Relaxed structures from a DFT study of CH3OH adsorbed on Ru(10-11)

They can include metastable forms and reference structures, such as a clean host or a free molecule. Learned potentials proposed many of the starting structures, and made any amorphous part.

A slab (CH4ORu56), relaxed in rev-vdW-DF2 with the first 28 atoms held:
62
Lattice="9.7555 0 0 -4.8777 9.4871 0 0 0 25" pbc="T T F"
Ru 3.493 0 6
Ru 8.371 1.355 6
Ru 3.493 2.711 6
Ru -1.385 4.066 6
Ru 3.493 5.421 6
Ru -1.385 6.777 6
Ru 3.493 8.132 6
Ru 0.866 0 6.343
Ru 5.743 1.355 6.343
Ru 0.866 2.711 6.343
Ru 5.744 4.066 6.343
Ru 0.866 5.421 6.343
Ru 5.744 6.777 6.343
Ru 0.866 8.132 6.343
Ru 7.241 0 8.058
Ru 2.363 1.355 8.058
Ru 7.241 2.711 8.058
Ru 2.363 4.066 8.058
Ru -2.515 5.421 8.058
Ru 2.363 6.777 8.058
Ru -2.515 8.132 8.058
Ru 4.614 0 8.401
Ru -0.264 1.355 8.401
Ru 4.614 2.711 8.401
Ru -0.264 4.066 8.401
Ru 4.614 5.421 8.401
Ru -0.264 6.777 8.401
Ru 4.614 8.132 8.401
Ru 1.226 2.72 10.149
Ru 1.224 0.006 10.152
Ru 6.103 1.363 10.151
Ru 6.102 4.077 10.151
Ru 1.23 5.429 10.153
Ru 6.109 6.785 10.157
Ru 1.229 8.141 10.15
Ru 8.357 0.008 10.485
Ru 3.477 1.359 10.485
Ru 8.356 2.719 10.488
Ru 3.479 4.069 10.485
Ru -1.405 5.429 10.495
Ru 3.49 6.782 10.487
Ru -1.408 8.13 10.498
Ru 5.018 0.002 12.148
Ru 0.131 1.365 12.148
Ru 5.01 2.714 12.146
Ru 5.017 5.425 12.145
Ru 0.155 6.781 12.135
Ru 5.014 8.143 12.145
Ru 0.138 4.079 12.152
Ru 2.343 0.029 12.424
Ru 7.223 1.36 12.43
Ru 2.344 2.72 12.428
Ru 7.221 4.052 12.426
Ru 2.353 5.426 12.432
Ru 2.351 8.141 12.43
Ru -2.501 6.79 12.487
H -1.284 6.263 14.737
O -2.182 6.654 14.704
H -1.509 8.599 15.165
C -2.221 7.842 15.534
H -3.244 8.23 15.464
H -1.991 7.567 16.572

A slab (CH4ORu56), relaxed in rev-vdW-DF2 with the first 28 atoms held:
62
Lattice="9.7555 0 0 -4.8777 9.4871 0 0 0 25" pbc="T T F"
Ru 3.493 0 6
Ru 8.371 1.355 6
Ru 3.493 2.711 6
Ru -1.385 4.066 6
Ru 3.493 5.421 6
Ru -1.385 6.777 6
Ru 3.493 8.132 6
Ru 0.866 0 6.343
Ru 5.743 1.355 6.343
Ru 0.866 2.711 6.343
Ru 5.744 4.066 6.343
Ru 0.866 5.421 6.343
Ru 5.744 6.777 6.343
Ru 0.866 8.132 6.343
Ru 7.241 0 8.058
Ru 2.363 1.355 8.058
Ru 7.241 2.711 8.058
Ru 2.363 4.066 8.058
Ru -2.515 5.421 8.058
Ru 2.363 6.777 8.058
Ru -2.515 8.132 8.058
Ru 4.614 0 8.401
Ru -0.264 1.355 8.401
Ru 4.614 2.711 8.401
Ru -0.264 4.066 8.401
Ru 4.614 5.421 8.401
Ru -0.264 6.777 8.401
Ru 4.614 8.132 8.401
Ru 6.103 6.786 10.15
Ru 1.229 0.008 10.152
Ru 6.109 1.365 10.157
Ru 1.229 2.72 10.152
Ru 6.102 4.072 10.151
Ru 1.226 5.429 10.151
Ru 1.224 8.142 10.152
Ru 8.348 0.013 10.498
Ru 3.49 1.362 10.487
Ru 8.35 2.714 10.495
Ru 3.48 4.074 10.486
Ru -1.401 5.424 10.487
Ru 3.478 6.785 10.486
Ru -1.399 8.136 10.485
Ru 5.014 0.003 12.145
Ru 0.154 1.365 12.135
Ru 5.017 2.721 12.145
Ru 5.01 5.431 12.147
Ru 0.13 6.78 12.147
Ru 5.016 8.144 12.149
Ru 0.14 4.067 12.151
Ru 2.352 0.005 12.431
Ru 2.352 2.72 12.431
Ru 7.222 4.094 12.426
Ru 2.345 5.428 12.43
Ru -2.534 6.787 12.428
Ru 2.344 8.117 12.424
Ru 7.254 1.357 12.487
O 7.563 1.472 14.706
H 8.475 1.829 14.746
H 3.273 8.985 15.155
C 7.473 0.283 15.529
H 1.557 9.427 15.459
H 7.718 0.542 16.569

A slab (CH4ORu56), relaxed in rev-vdW-DF2 with the first 28 atoms held:
62
Lattice="9.7555 0 0 -4.8777 9.4871 0 0 0 25" pbc="T T F"
Ru 3.493 0 6
Ru 8.371 1.355 6
Ru 3.493 2.711 6
Ru -1.385 4.066 6
Ru 3.493 5.421 6
Ru -1.385 6.777 6
Ru 3.493 8.132 6
Ru 0.866 0 6.343
Ru 5.743 1.355 6.343
Ru 0.866 2.711 6.343
Ru 5.744 4.066 6.343
Ru 0.866 5.421 6.343
Ru 5.744 6.777 6.343
Ru 0.866 8.132 6.343
Ru 7.241 0 8.058
Ru 2.363 1.355 8.058
Ru 7.241 2.711 8.058
Ru 2.363 4.066 8.058
Ru -2.515 5.421 8.058
Ru 2.363 6.777 8.058
Ru -2.515 8.132 8.058
Ru 4.614 0 8.401
Ru -0.264 1.355 8.401
Ru 4.614 2.711 8.401
Ru -0.264 4.066 8.401
Ru 4.614 5.421 8.401
Ru -0.264 6.777 8.401
Ru 4.614 8.132 8.401
Ru 1.225 2.717 10.149
Ru 1.229 0.009 10.163
Ru 6.105 1.363 10.152
Ru 6.102 4.074 10.152
Ru 1.224 5.431 10.152
Ru 6.102 6.787 10.151
Ru 1.227 8.141 10.153
Ru 8.366 0.006 10.485
Ru 3.473 1.357 10.495
Ru 8.356 2.72 10.485
Ru 3.477 4.071 10.485
Ru -1.4 5.43 10.487
Ru 3.476 6.78 10.485
Ru -1.408 8.143 10.499
Ru 5.027 0.009 12.145
Ru 0.13 1.366 12.143
Ru 5.018 2.715 12.146
Ru 0.131 4.077 12.148
Ru 5.008 5.423 12.147
Ru 5.008 8.135 12.143
Ru 0.136 6.786 12.15
Ru 7.227 1.363 12.431
Ru 2.34 2.736 12.421
Ru 7.223 4.072 12.431
Ru 2.344 5.43 12.429
Ru -2.537 6.765 12.425
Ru 2.35 8.139 12.432
Ru 2.382 0.006 12.486
O -2.62 9.453 14.714
H -3.584 9.335 14.844
H 2.224 2.03 15.151
H 3.796 1.174 15.317
C 2.717 1.1 15.489
H 2.507 0.921 16.554
